Relaxed structures from a DFT study of gaseous Pb(OH)3; name: trihydroxolead

They can include metastable forms and fragments. An ion may have rearranged or come apart. Learned potentials proposed many of the starting structures.

The neutral form of Pb(OH)3 (3 H, 3 O and 1 Pb atoms, doublet), relaxed in ωB97X-D3(BJ):
7
pbc="F F F"
Pb -0.601 -0.347 -0.357
O 0.021 -1.366 1.353
H -0.402 -0.987 2.133
O 1.095 -0.183 -1.559
H 1.675 -0.941 -1.416
O -1.03 1.597 0.263
H -0.756 2.225 -0.416

The cation of Pb(OH)3 (3 H, 3 O and 1 Pb atoms, charge +1, singlet), relaxed in ωB97X-D3(BJ):
7
pbc="F F F"
Pb -0.001 0.002 -0.002
O -0.035 -1.401 1.398
H -0.609 -1.163 2.145
O 1.111 -0.254 -1.624
H 1.578 -1.106 -1.618
O -1.078 1.653 0.222
H -0.965 2.269 -0.521

The anion of Pb(OH)3 (3 H, 3 O and 1 Pb atoms, charge -1, singlet), relaxed in ωB97X-D3(BJ):
7
pbc="F F F"
Pb -1.027 -0.585 -0.609
O -0.099 -1.343 1.206
H 0.002 -0.557 1.753
O 0.909 -0.248 -1.54
H 1.537 -0.529 -0.865
O -1.078 1.441 0.178
H -0.245 1.821 -0.123
